Relaxed structures from a DFT study of interstitial H near the interface of SiO2 on Si(110)

They can include metastable forms and reference structures, such as a clean host or a free molecule. Learned potentials proposed many of the starting structures, and made any amorphous part.

A periodic cell (H7O73Si152, net moment 1 μB), relaxed in r2SCAN:
232
Lattice="10.8886 0 0 0 11.5491 0 -0.1241 0.8352 31.0585" pbc="T T T"
H 9.495 7.596 0.093
Si 8.439 6.604 0.437
Si 1.526 4.107 0.541
Si 1.523 0.333 0.595
Si 7.934 2.233 0.591
Si 2.881 6.045 0.702
Si 1.474 7.902 0.675
Si 2.741 9.882 0.709
Si 2.932 2.225 0.751
Si 6.68 8.105 0.824
Si 8.057 10.01 0.825
Si 6.62 0.283 0.857
Si 6.721 4.19 0.921
Si 9.509 2.195 2.416
Si 0.038 4.107 2.442
Si 0.029 0.297 2.479
Si 9.513 6.013 2.496
Si 0.001 7.941 2.55
Si 9.554 9.904 2.618
Si 4.08 6.046 2.714
Si 4.023 9.895 2.688
Si 5.359 0.276 2.792
Si 4.052 2.22 2.79
Si 5.409 4.135 2.807
Si 5.404 7.988 2.755
Si 8.197 2.197 4.446
Si 1.305 0.287 4.5
Si 1.292 4.135 4.483
Si 8.186 6.032 4.48
Si 1.311 7.982 4.527
Si 6.833 0.275 4.595
Si 2.639 2.216 4.623
Si 6.84 4.113 4.621
Si 2.656 6.055 4.566
Si 6.839 7.973 4.591
Si 2.658 9.907 4.575
Si 8.194 9.902 4.556
Si 9.511 2.198 6.416
Si 10.855 4.131 6.433
Si 9.505 6.056 6.438
Si -0.023 0.276 6.451
Si 5.434 0.281 6.491
Si 4.061 2.203 6.498
Si 5.433 4.122 6.504
Si 4.065 6.047 6.464
Si -0.023 7.974 6.469
Si 5.433 7.974 6.485
Si 4.066 9.904 6.472
Si 9.514 9.9 6.493
Si 1.349 0.274 8.378
Si 6.781 0.277 8.413
Si 2.705 2.202 8.412
Si 8.144 2.201 8.352
Si 1.344 4.127 8.36
Si 6.785 4.126 8.419
Si 2.712 6.05 8.39
Si 8.139 6.056 8.367
Si 1.351 7.973 8.39
Si 6.776 7.977 8.419
Si 2.713 9.899 8.405
Si 8.139 9.9 8.404
Si 4.06 2.201 10.335
Si 9.51 2.198 10.275
Si -0.023 4.13 10.283
Si 5.423 4.126 10.337
Si 4.065 6.052 10.319
Si 9.507 6.056 10.286
Si -0.011 7.975 10.319
Si 4.062 9.898 10.343
Si 9.514 9.895 10.315
Si -0.018 11.821 10.302
Si 5.421 11.824 10.333
Si 5.425 7.977 10.351
Si 2.683 2.199 12.241
Si 8.146 2.196 12.201
Si 1.334 4.133 12.213
Si 6.792 4.127 12.248
Si 2.702 6.054 12.235
Si 8.15 6.056 12.213
Si 8.162 9.896 12.241
Si 1.333 11.816 12.239
Si 6.793 11.812 12.241
Si 1.339 7.977 12.262
Si 6.789 7.984 12.278
Si 2.703 9.9 12.274
Si 4.072 2.182 14.136
Si 9.523 2.192 14.104
Si -0.023 4.123 14.136
Si 4.086 6.068 14.142
Si 9.504 6.059 14.132
Si 5.415 4.112 14.163
Si -0.017 7.976 14.199
Si 5.421 7.993 14.214
Si 4.042 9.904 14.226
Si 9.502 9.891 14.178
Si -0.02 11.815 14.17
Si 5.423 11.822 14.156
Si 8.213 2.199 16.035
Si 1.459 4.104 15.97
Si 8.078 6.049 15.998
Si 2.717 6.064 16.038
Si 2.772 2.163 16.078
Si 6.786 4.093 16.07
Si 8.081 9.905 16.062
Si 1.324 11.847 16.113
Si 6.786 11.854 16.069
Si 1.303 7.966 16.166
Si 6.71 7.986 16.196
Si 2.673 9.897 16.179
Si 9.504 5.935 17.822
Si 9.634 2.327 17.938
Si 0.177 4.189 17.874
Si 4.119 2.178 18.025
Si 5.453 4.108 18.026
Si 4.028 5.983 17.977
Si 10.682 7.96 18.017
Si 9.417 9.958 17.967
Si -0.049 11.818 18.049
Si 5.46 11.795 18.013
Si 5.286 7.935 18.159
Si 3.995 9.971 18.163
O 8.581 2.758 19.138
O 8.587 5.514 19.137
H 3.213 2.184 19.213
O 1.004 4.33 19.312
O 3.088 5.951 19.328
O 6.431 11.706 19.343
O 6.364 4.134 19.41
O 8.532 10.082 19.36
O 0.863 11.605 19.406
O 3.13 10.272 19.548
O 6.09 7.666 19.592
Si 7.952 4.138 19.72
Si 1.903 5.332 20.226
Si 0.275 7.921 20.304
Si 7.432 10.84 20.266
Si 1.77 10.654 20.359
O 1.024 6.561 20.802
O 1.056 9.265 20.768
H 9.837 7.946 20.947
Si 6.101 8.178 21.121
O 6.657 9.698 21.112
O 8.297 4.119 21.273
O 8.097 11.877 21.312
O 2.51 4.525 21.474
O 1.973 11.457 21.734
O 4.617 8.217 21.785
O 6.97 7.191 22.088
O 3.113 2.104 22.347
O 4.966 3.985 22.373
Si 3.371 3.689 22.528
Si 8.746 4.595 22.729
Si 7.713 0.828 22.803
O 6.614 2.005 22.794
O 9.19 6.16 22.802
Si 2.105 0.984 22.929
O 9.995 3.723 23.237
Si 8.09 7.259 23.275
O 0.727 1.689 23.406
Si 6.099 3.409 23.393
Si 4.433 8.335 23.392
O 8.409 8.851 23.445
O 9.046 1.285 23.566
O 7.391 4.362 23.608
O 7.036 11.162 23.592
O 3.19 9.277 23.764
Si 10.236 2.292 23.959
O 4.107 6.859 23.996
O 5.808 8.926 24.031
O 2.946 4.026 24.066
Si 7.225 9.699 24.202
O 2.713 11.791 24.239
H 0.359 9.256 24.595
O 0.786 10.115 24.606
Si 2.388 10.286 24.748
O 5.362 3.271 24.84
O 7.799 6.83 24.831
Si 3.912 3.789 25.357
Si 3.586 6.688 25.525
O 10.169 2.536 25.568
O 1.977 6.922 25.609
O 7.592 9.885 25.766
O 10.258 7.146 25.9
O 9.061 4.862 26.106
O 4 5.232 26.098
Si 8.784 6.455 26.066
O 3.3 2.674 26.337
O 2.867 10.054 26.282
H 6.7 12.224 26.302
O 4.326 7.846 26.363
Si 9.476 3.426 26.729
Si 0.783 7.042 26.691
Si 6.781 10.852 26.801
O 5.312 10.25 26.995
Si 4.049 9.277 27.066
O 8.151 2.747 27.377
O 8.105 6.998 27.425
O 1.34 1.343 27.555
O 1 8.356 27.591
Si 2.63 2.291 27.742
O 0.856 5.804 27.704
O 10.468 3.609 27.999
O 7.495 10.817 28.25
O 9.866 12.013 28.336
O 2.167 3.657 28.49
O 7.113 4.877 28.482
Si 0.783 4.487 28.614
O 3.802 8.897 28.625
O 9.715 9.412 28.603
O 3.655 1.461 28.689
Si 7.389 3.313 28.691
Si 7.302 6.447 28.714
Si 0.541 12.135 28.734
O 5.923 2.663 28.792
O 5.862 7.173 28.823
Si 0.42 9.191 28.829
O 1.143 10.639 28.889
Si 8.944 10.805 28.915
Si 4.725 8.006 29.622
Si 4.774 2.021 29.71
O 8.26 3.028 30.044
O 8.189 6.629 30.057
O 0.672 1.337 30.167
O 0.552 4.874 30.168
O 0.669 8.467 30.245
O 3.759 6.995 30.441
O 8.835 10.986 30.51
O 5.467 0.881 30.622
O 5.493 9.014 30.623
H 3.542 10.692 30.614
O 4.044 3.089 30.692
H 5.735 5.293 30.8

A periodic cell (H7O73Si152, net moment 1 μB), relaxed in r2SCAN:
232
Lattice="10.8886 0 0 0 11.5491 0 -0.1241 0.8352 31.0585" pbc="T T T"
H 0.063 9.356 0.215
Si 1.491 4.158 0.523
Si 1.541 0.341 0.612
Si 7.929 2.182 0.64
Si 7.958 6.103 0.635
Si 1.113 8.332 0.559
Si 2.842 6.108 0.673
Si 2.901 2.267 0.765
Si 2.822 9.922 0.759
Si 8.049 9.965 0.842
Si 6.612 0.248 0.875
Si 6.67 4.158 0.852
Si 6.695 8.06 0.86
Si 9.513 2.203 2.435
Si 0.023 4.13 2.439
Si 0.029 0.295 2.485
Si 9.506 6.045 2.459
Si 10.875 7.944 2.607
Si 9.545 9.909 2.643
Si 4.053 6.097 2.696
Si 4.037 9.914 2.744
Si 5.341 0.304 2.801
Si 4.033 2.252 2.796
Si 5.384 4.161 2.777
Si 5.405 8.016 2.788
Si 1.295 0.296 4.507
Si 8.19 2.222 4.451
Si 1.284 4.147 4.479
Si 8.188 6.057 4.471
Si 6.82 0.306 4.599
Si 2.627 2.227 4.628
Si 6.826 4.144 4.595
Si 2.66 6.056 4.571
Si 1.305 7.968 4.559
Si 6.84 7.989 4.613
Si 2.636 9.91 4.596
Si 8.178 9.93 4.567
Si 9.5 2.217 6.422
Si 10.85 4.145 6.433
Si 9.497 6.065 6.439
Si 5.42 0.295 6.493
Si 10.854 0.292 6.455
Si 4.053 2.22 6.501
Si 5.434 4.134 6.495
Si 4.065 6.054 6.468
Si 5.426 7.985 6.497
Si 10.852 7.986 6.487
Si 4.055 9.913 6.482
Si 9.504 9.916 6.498
Si 1.342 0.287 8.379
Si 6.772 0.287 8.414
Si 2.698 2.215 8.415
Si 8.136 2.21 8.357
Si 1.337 4.138 8.361
Si 6.778 4.134 8.416
Si 2.704 6.06 8.389
Si 8.129 6.064 8.367
Si 1.344 7.984 8.4
Si 6.769 7.986 8.427
Si 2.705 9.91 8.413
Si 8.131 9.91 8.408
Si -0.024 0.28 10.303
Si 5.413 0.283 10.334
Si 4.053 2.208 10.336
Si 9.503 2.205 10.277
Si -0.031 4.137 10.283
Si 5.415 4.133 10.334
Si 4.057 6.059 10.318
Si 9.499 6.063 10.285
Si -0.019 7.982 10.325
Si 4.054 9.906 10.348
Si 9.507 9.904 10.316
Si 5.416 7.985 10.354
Si 2.676 2.204 12.242
Si 8.138 2.201 12.199
Si 1.327 4.138 12.212
Si 6.784 4.132 12.245
Si 2.694 6.059 12.233
Si 8.142 6.06 12.212
Si 8.155 9.902 12.24
Si 1.327 11.822 12.239
Si 6.785 11.817 12.241
Si 1.332 7.982 12.265
Si 6.782 7.99 12.278
Si 2.695 9.905 12.277
Si 4.065 2.186 14.135
Si 9.516 2.195 14.1
Si -0.031 4.126 14.133
Si 4.079 6.07 14.136
Si 9.496 6.062 14.132
Si 5.408 4.115 14.159
Si -0.025 7.978 14.199
Si 5.413 7.996 14.21
Si 4.035 9.906 14.227
Si 9.496 9.894 14.174
Si -0.027 11.819 14.167
Si 5.415 11.825 14.155
Si 8.204 2.201 16.029
Si 1.452 4.104 15.966
Si 2.709 6.063 16.03
Si 8.069 6.05 15.998
Si 2.766 2.163 16.078
Si 6.777 4.094 16.067
Si 8.074 9.906 16.054
Si 1.319 11.848 16.109
Si 6.779 11.855 16.067
Si 1.298 7.966 16.163
Si 6.703 7.988 16.189
Si 2.665 9.898 16.179
Si 9.495 5.933 17.821
Si 9.627 2.324 17.93
Si 0.169 4.187 17.869
Si 4.113 2.178 18.025
Si 5.445 4.109 18.024
Si 4.019 5.985 17.967
Si 10.677 7.955 18.011
Si 9.414 9.953 17.953
Si -0.057 11.816 18.042
Si 5.453 11.793 18.011
Si 5.279 7.936 18.146
Si 3.985 9.971 18.163
O 8.567 2.751 19.124
O 8.586 5.507 19.141
H 3.207 2.183 19.212
O 0.998 4.33 19.306
O 3.075 5.961 19.315
O 8.526 10.069 19.344
O 6.424 11.696 19.34
O 6.358 4.136 19.408
O 0.852 11.603 19.4
O 3.12 10.275 19.548
O 6.095 7.656 19.571
Si 7.946 4.13 19.715
Si 1.895 5.335 20.215
Si 0.265 7.919 20.298
Si 7.431 10.827 20.254
Si 1.757 10.654 20.356
O 1.014 6.559 20.797
O 1.045 9.264 20.764
H 9.825 7.943 20.938
Si 6.105 8.161 21.101
O 6.66 9.681 21.099
O 8.295 4.092 21.267
O 8.105 11.863 21.294
O 2.513 4.531 21.459
O 1.95 11.458 21.733
O 4.619 8.202 21.761
O 6.968 7.163 22.064
O 3.093 2.105 22.331
O 4.966 3.97 22.354
Si 3.368 3.687 22.511
Si 8.742 4.572 22.722
Si 7.717 0.815 22.783
O 6.619 1.992 22.77
O 9.191 6.135 22.784
Si 2.099 0.981 22.929
O 9.99 3.705 23.239
Si 8.094 7.239 23.246
O 0.729 1.679 23.441
Si 6.097 3.39 23.375
Si 4.446 8.321 23.369
O 8.421 8.832 23.383
O 9.048 1.264 23.553
O 7.386 4.346 23.601
O 7.035 11.147 23.565
O 3.205 9.262 23.751
Si 10.225 2.276 23.969
O 2.949 4.03 24.048
O 4.133 6.843 23.974
O 5.825 8.907 24.001
Si 7.246 9.678 24.152
O 2.739 11.785 24.22
H 0.383 9.257 24.594
O 0.812 10.114 24.605
Si 2.416 10.281 24.735
O 5.355 3.236 24.818
O 7.805 6.832 24.811
Si 3.913 3.775 25.337
Si 3.607 6.666 25.5
O 10.12 2.525 25.576
O 1.993 6.874 25.559
O 7.656 9.844 25.704
O 10.271 7.119 25.856
O 9.036 4.866 26.117
O 4.03 5.214 26.079
Si 8.786 6.463 26.051
O 3.274 2.672 26.311
O 2.909 10.054 26.265
H 6.828 12.188 26.325
O 4.331 7.823 26.352
Si 0.8 7.009 26.638
Si 9.453 3.431 26.739
Si 6.862 10.793 26.764
O 5.371 10.229 26.906
Si 4.099 9.274 27.031
O 8.131 2.781 27.426
O 8.129 7.044 27.41
O 1.029 8.338 27.509
O 1.377 1.305 27.57
Si 2.646 2.285 27.735
O 0.865 5.787 27.671
O 10.471 3.599 27.989
O 7.57 10.661 28.204
O 9.916 11.918 28.343
O 2.167 3.644 28.487
Si 0.786 4.48 28.595
O 3.882 8.928 28.602
O 3.727 1.5 28.655
O 7.375 4.958 28.694
O 9.799 9.331 28.726
Si 0.593 12.06 28.737
Si 7.449 3.36 28.779
Si 7.412 6.558 28.772
Si 0.516 9.111 28.814
O 5.925 2.848 28.863
O 5.899 7.144 28.867
O 1.224 10.571 28.861
Si 8.986 10.72 28.933
Si 4.767 8.031 29.623
Si 4.796 2.082 29.715
O 8.298 2.934 30.106
O 0.54 4.882 30.145
O 8.289 6.987 30.082
O 0.717 1.267 30.169
O 0.909 8.299 30.171
O 3.738 7.076 30.445
O 8.739 10.994 30.492
O 5.512 0.924 30.587
O 5.535 9.024 30.636
H 3.601 10.707 30.648
O 4.005 3.087 30.709
H 5.598 5.053 30.77

A periodic cell (H7O73Si152, charge +1), relaxed in r2SCAN:
232
Lattice="10.8886 0 0 0 11.5491 0 -0.1241 0.8352 31.0585" pbc="T T T"
Si 1.532 4.081 0.513
Si 1.504 0.32 0.59
Si 7.968 2.082 0.619
Si 8.151 5.78 0.636
Si 1.441 7.897 0.644
Si 2.858 6.037 0.67
Si 2.717 9.872 0.69
Si 6.616 0.185 0.834
Si 2.921 2.194 0.751
Si 6.661 4.01 0.829
Si 8.133 9.961 0.788
Si 6.508 8.306 0.89
H 7.127 6.858 1.175
Si 9.516 2.179 2.441
Si 0.079 4.07 2.441
Si 0.035 0.287 2.488
Si 9.607 6.007 2.488
Si 0.026 7.96 2.538
Si 9.561 9.898 2.628
Si 4.056 6.038 2.684
Si 3.921 9.941 2.715
Si 5.34 0.258 2.767
Si 4.045 2.217 2.784
Si 5.408 4.124 2.78
Si 5.277 8.048 2.821
Si 8.183 6.034 4.443
Si 1.279 0.291 4.523
Si 8.189 2.187 4.452
Si 1.304 4.112 4.492
Si 1.301 7.957 4.537
Si 6.815 0.269 4.577
Si 2.649 2.196 4.63
Si 6.84 4.111 4.596
Si 2.661 6.036 4.563
Si 6.826 7.976 4.573
Si 2.606 9.911 4.615
Si 8.181 9.902 4.551
Si 9.491 2.198 6.428
Si 10.845 4.125 6.428
Si 9.492 6.051 6.422
Si 5.428 0.27 6.486
Si 10.844 0.28 6.466
Si 4.065 2.196 6.503
Si 5.436 4.118 6.491
Si 4.063 6.038 6.463
Si 5.429 7.965 6.483
Si 10.852 7.965 6.473
Si 4.057 9.895 6.478
Si 9.505 9.895 6.49
Si 1.344 0.271 8.381
Si 6.775 0.269 8.41
Si 2.699 2.199 8.411
Si 8.13 2.198 8.361
Si 1.335 4.123 8.357
Si 6.774 4.122 8.416
Si 2.705 6.043 8.388
Si 8.129 6.048 8.358
Si 1.345 7.967 8.39
Si 6.77 7.971 8.418
Si 2.706 9.893 8.411
Si 8.132 9.893 8.403
Si 4.053 2.197 10.335
Si 9.504 2.194 10.279
Si -0.03 4.125 10.281
Si 5.413 4.123 10.335
Si 4.056 6.048 10.318
Si 9.501 6.051 10.278
Si -0.017 7.969 10.319
Si 5.416 7.973 10.349
Si 4.055 9.894 10.347
Si 9.51 9.891 10.312
Si -0.024 11.817 10.306
Si 5.412 11.819 10.329
Si 2.677 2.195 12.242
Si 8.14 2.192 12.204
Si 1.328 4.13 12.211
Si 6.786 4.123 12.245
Si 2.695 6.051 12.235
Si 8.143 6.052 12.206
Si 8.156 9.893 12.238
Si 1.328 11.813 12.243
Si 6.787 11.809 12.238
Si 1.333 7.974 12.262
Si 6.784 7.981 12.275
Si 2.695 9.897 12.277
Si 4.068 2.18 14.134
Si 9.518 2.19 14.107
Si -0.029 4.121 14.133
Si 4.082 6.066 14.139
Si 9.498 6.057 14.125
Si 5.409 4.11 14.16
Si -0.024 7.974 14.198
Si 5.415 7.992 14.211
Si 4.036 9.901 14.228
Si 9.496 9.889 14.175
Si -0.026 11.813 14.173
Si 5.417 11.819 14.153
Si 8.205 2.198 16.038
Si 1.456 4.104 15.963
Si 2.714 6.063 16.035
Si 8.07 6.05 15.991
Si 2.768 2.162 16.077
Si 6.78 4.093 16.068
Si 8.076 9.904 16.058
Si 1.321 11.846 16.115
Si 6.78 11.852 16.066
Si 1.3 7.965 16.164
Si 6.705 7.986 16.194
Si 2.668 9.896 16.181
Si 9.499 5.94 17.812
Si 9.629 2.328 17.941
Si 0.168 4.191 17.864
Si 4.115 2.179 18.024
Si 5.448 4.109 18.026
Si 4.025 5.985 17.976
Si 10.682 7.961 18.014
Si 9.417 9.958 17.961
Si 5.453 11.795 18.011
Si -0.053 11.82 18.052
Si 5.284 7.936 18.162
Si 3.989 9.97 18.168
O 8.584 2.765 19.146
O 8.579 5.521 19.125
H 3.205 2.184 19.209
O 0.994 4.336 19.3
O 3.08 5.956 19.322
O 6.429 11.706 19.337
O 6.363 4.135 19.408
O 8.528 10.078 19.352
O 0.856 11.606 19.411
O 6.096 7.666 19.592
O 3.123 10.276 19.551
Si 7.95 4.147 19.717
Si 1.894 5.332 20.216
Si 0.274 7.922 20.303
Si 7.434 10.841 20.257
Si 1.764 10.657 20.364
O 1.02 6.56 20.802
O 1.051 9.267 20.776
H 9.832 7.946 20.942
Si 6.105 8.184 21.118
O 6.663 9.702 21.112
O 8.296 4.145 21.271
O 8.103 11.882 21.298
O 2.5 4.509 21.455
O 1.966 11.462 21.742
O 4.617 8.227 21.775
O 6.965 7.203 22.105
O 3.121 2.102 22.375
O 4.963 3.997 22.356
Si 3.368 3.694 22.516
Si 8.741 4.614 22.729
Si 7.715 0.844 22.782
O 6.624 2.028 22.769
O 9.19 6.178 22.819
Si 2.101 0.984 22.94
O 9.987 3.738 23.241
Si 8.089 7.277 23.286
O 0.728 1.702 23.416
Si 6.098 3.424 23.374
Si 4.433 8.345 23.379
O 8.403 8.871 23.455
O 9.047 1.291 23.553
O 7.384 4.383 23.608
O 7.025 11.187 23.578
O 3.175 9.267 23.757
Si 10.229 2.302 23.951
O 2.946 4.063 24.049
O 4.129 6.866 23.99
O 5.796 8.953 24.029
Si 7.213 9.727 24.191
O 2.692 11.779 24.255
H 0.374 9.22 24.457
O 0.772 10.074 24.637
Si 2.373 10.267 24.746
O 5.356 3.271 24.821
O 7.817 6.858 24.855
Si 3.911 3.804 25.331
Si 3.619 6.695 25.519
O 10.145 2.539 25.564
O 2.013 6.952 25.622
O 7.568 9.927 25.76
O 10.292 7.162 25.918
O 9.076 4.887 26.131
O 4.019 5.236 26.094
Si 8.815 6.481 26.073
H 6.647 0.717 26.285
O 3.272 2.693 26.303
O 2.858 10.025 26.284
O 4.374 7.845 26.361
Si 9.479 3.438 26.726
Si 0.818 7.031 26.701
Si 6.752 10.896 26.782
O 5.297 10.275 27.016
Si 4.059 9.271 27.055
O 8.141 2.799 27.399
O 8.15 7.03 27.448
O 1.391 1.3 27.57
Si 2.663 2.28 27.721
O 0.892 5.75 27.663
O 1.035 8.293 27.677
O 10.484 3.575 27.995
O 7.481 10.884 28.231
O 9.875 12.024 28.326
O 2.185 3.617 28.516
O 9.694 9.417 28.474
O 3.757 1.483 28.619
Si 0.803 4.455 28.597
O 3.832 8.862 28.619
Si 0.55 12.12 28.733
Si 7.488 3.332 28.777
O 7.461 4.94 28.793
Si 7.412 6.538 28.781
O 5.889 7.084 28.84
Si 0.369 9.174 28.832
Si 8.944 10.802 28.849
O 5.955 2.848 28.869
O 1.119 10.61 28.922
Si 4.745 7.952 29.591
Si 4.825 2.046 29.685
O 8.336 2.843 30.088
O 0.548 4.865 30.148
O 8.232 7.048 30.127
O 0.663 1.333 30.165
O 0.467 8.499 30.3
O 3.785 6.974 30.446
O 5.542 0.865 30.534
O 8.877 10.871 30.468
O 5.56 8.96 30.578
H 3.576 10.695 30.641
O 4.043 3.019 30.717
H 5.627 5.028 30.734

A periodic cell (H7O73Si152, charge +1), relaxed in r2SCAN:
232
Lattice="10.8886 0 0 0 11.5491 0 -0.1241 0.8352 31.0585" pbc="T T T"
Si 1.513 4.107 0.516
Si 1.491 0.301 0.605
Si 7.936 2.178 0.645
Si 7.989 6.082 0.623
Si 2.888 2.205 0.736
Si 2.885 6.034 0.689
Si 1.462 7.888 0.683
Si 2.737 9.867 0.695
Si 6.674 4.148 0.836
Si 6.698 8.023 0.803
Si 6.597 0.258 0.874
Si 8.009 9.965 0.912
Si 9.511 2.211 2.445
Si 0.04 4.122 2.428
Si 9.525 6.042 2.449
Si 0.031 0.314 2.504
Si 0.015 7.947 2.554
Si 9.576 9.908 2.637
Si 4.091 6.051 2.697
Si 3.995 9.889 2.689
Si 5.321 0.267 2.794
Si 4.022 2.219 2.775
Si 5.402 4.117 2.773
Si 5.407 8.014 2.752
Si 1.307 0.284 4.52
Si 8.19 2.201 4.459
Si 1.293 4.14 4.472
Si 8.191 6.042 4.454
Si 1.305 7.967 4.542
Si 6.819 0.281 4.585
Si 2.636 2.217 4.623
Si 6.834 4.121 4.593
Si 2.67 6.053 4.558
Si 6.836 7.974 4.59
Si 2.644 9.896 4.582
Si 8.181 9.907 4.561
Si 9.507 2.202 6.424
Si 10.855 4.134 6.425
Si 9.496 6.053 6.429
Si 5.428 0.28 6.489
Si 10.859 0.279 6.461
Si 4.062 2.208 6.496
Si 5.438 4.126 6.491
Si 4.065 6.047 6.464
Si 5.431 7.973 6.487
Si 10.857 7.969 6.477
Si 4.062 9.901 6.474
Si 9.513 9.901 6.494
Si 1.35 0.275 8.382
Si 6.779 0.277 8.411
Si 2.705 2.204 8.41
Si 8.14 2.202 8.357
Si 1.341 4.128 8.356
Si 6.781 4.125 8.414
Si 2.709 6.049 8.39
Si 8.134 6.054 8.362
Si 1.349 7.972 8.393
Si 6.774 7.975 8.42
Si 2.71 9.898 8.407
Si 8.134 9.899 8.403
Si 4.058 2.2 10.334
Si 9.508 2.198 10.278
Si -0.025 4.129 10.28
Si 5.42 4.125 10.335
Si 4.063 6.051 10.319
Si 9.505 6.055 10.281
Si -0.014 7.973 10.321
Si 4.06 9.898 10.345
Si 9.513 9.895 10.313
Si -0.019 11.821 10.305
Si 5.418 11.823 10.331
Si 5.422 7.976 10.351
Si 2.681 2.198 12.241
Si 8.144 2.194 12.203
Si 1.332 4.132 12.211
Si 6.791 4.125 12.246
Si 2.699 6.052 12.235
Si 8.148 6.054 12.209
Si 8.16 9.896 12.239
Si 1.332 11.815 12.242
Si 6.791 11.811 12.239
Si 1.338 7.976 12.263
Si 6.788 7.984 12.277
Si 2.7 9.899 12.275
Si 4.072 2.181 14.135
Si 9.522 2.19 14.106
Si -0.026 4.122 14.133
Si 4.085 6.066 14.141
Si 9.502 6.059 14.129
Si 5.414 4.111 14.161
Si -0.019 7.974 14.2
Si 5.418 7.993 14.211
Si 4.04 9.903 14.228
Si 9.501 9.89 14.177
Si -0.021 11.814 14.173
Si 5.421 11.82 14.155
Si 8.208 2.196 16.036
Si 1.46 4.104 15.963
Si 2.719 6.062 16.038
Si 8.074 6.05 15.995
Si 2.772 2.162 16.077
Si 6.785 4.092 16.07
Si 8.078 9.903 16.06
Si 1.326 11.846 16.116
Si 6.78 11.85 16.07
Si 1.306 7.965 16.165
Si 6.706 7.986 16.194
Si 2.673 9.896 16.183
Si 9.502 5.937 17.816
Si 9.633 2.325 17.936
Si 0.172 4.189 17.861
Si 4.118 2.179 18.026
Si 5.456 4.106 18.029
Si 4.031 5.98 17.98
Si 10.685 7.96 18.014
Si 9.42 9.957 17.962
Si 5.453 11.793 18.017
Si -0.05 11.818 18.051
Si 5.285 7.935 18.16
Si 3.987 9.968 18.175
O 8.587 2.757 19.142
O 8.588 5.516 19.133
H 3.207 2.184 19.211
O 0.996 4.331 19.3
O 3.092 5.941 19.332
O 6.432 11.709 19.343
O 6.369 4.132 19.413
O 8.535 10.079 19.356
O 0.852 11.601 19.418
O 6.106 7.669 19.587
O 3.114 10.262 19.561
Si 7.958 4.139 19.717
Si 1.898 5.323 20.217
Si 0.273 7.911 20.301
Si 7.437 10.841 20.259
Si 1.754 10.648 20.369
O 1.029 6.556 20.802
O 1.033 9.263 20.796
H 9.832 7.925 20.94
Si 6.114 8.183 21.112
O 6.666 9.703 21.115
O 8.31 4.126 21.271
O 8.107 11.875 21.308
O 2.492 4.493 21.46
O 4.626 8.218 21.773
O 1.942 11.444 21.759
O 6.98 7.206 22.095
O 3.117 2.086 22.385
O 4.957 3.98 22.357
Si 3.363 3.681 22.519
Si 8.743 4.604 22.729
Si 7.713 0.834 22.79
O 6.62 2.014 22.78
O 9.194 6.167 22.816
Si 2.096 0.972 22.951
O 9.983 3.728 23.258
Si 8.095 7.267 23.283
O 0.721 1.685 23.431
Si 6.095 3.415 23.376
Si 4.441 8.335 23.375
O 8.413 8.863 23.472
O 9.046 1.276 23.566
O 7.38 4.375 23.599
O 7.031 11.175 23.591
O 3.194 9.273 23.748
H 0.356 9.618 23.935
Si 10.225 2.293 23.966
O 4.128 6.859 23.987
O 5.805 8.938 24.031
O 2.942 4.048 24.054
Si 7.216 9.713 24.201
O 2.67 11.752 24.263
O 0.786 9.896 24.747
O 5.356 3.268 24.825
O 7.794 6.831 24.838
Si 2.37 10.233 24.757
Si 3.911 3.802 25.335
Si 3.616 6.695 25.517
O 10.145 2.518 25.581
O 2.017 6.965 25.618
O 7.551 9.927 25.778
O 10.271 7.095 25.877
O 9.025 4.844 26.129
O 4.015 5.235 26.093
Si 8.79 6.444 26.057
H 6.629 0.72 26.303
O 3.279 2.691 26.314
O 2.837 10.009 26.3
O 4.38 7.846 26.351
Si 9.469 3.417 26.741
Si 0.791 7.019 26.661
Si 6.713 10.892 26.781
O 5.266 10.279 27.028
Si 4.04 9.253 27.068
O 8.152 2.749 27.43
O 8.139 7.022 27.421
O 1.409 1.299 27.597
O 0.907 5.734 27.62
Si 2.678 2.289 27.737
O 0.937 8.272 27.667
O 10.483 3.576 28.002
O 7.452 10.878 28.247
O 9.894 11.998 28.236
O 2.178 3.613 28.53
O 3.755 1.476 28.638
Si 0.802 4.47 28.589
O 3.817 8.836 28.623
O 9.641 9.399 28.628
O 7.43 4.925 28.737
Si 0.565 12.082 28.715
Si 7.475 3.326 28.783
Si 7.429 6.527 28.775
Si 8.936 10.822 28.765
O 5.945 2.835 28.864
O 5.911 7.099 28.856
Si 0.353 9.132 28.868
O 1.104 10.57 28.888
Si 4.758 7.956 29.612
Si 4.818 2.056 29.704
O 8.314 2.848 30.11
O 0.555 4.899 30.132
O 8.312 6.984 30.073
O 0.506 1.203 30.208
O 0.49 8.484 30.332
O 3.787 6.965 30.447
O 8.897 11.177 30.463
O 5.54 0.892 30.567
O 5.528 8.989 30.597
H 3.545 10.705 30.604
H 9.471 11.957 30.624
O 4.019 3.037 30.711
H 5.604 5.028 30.754
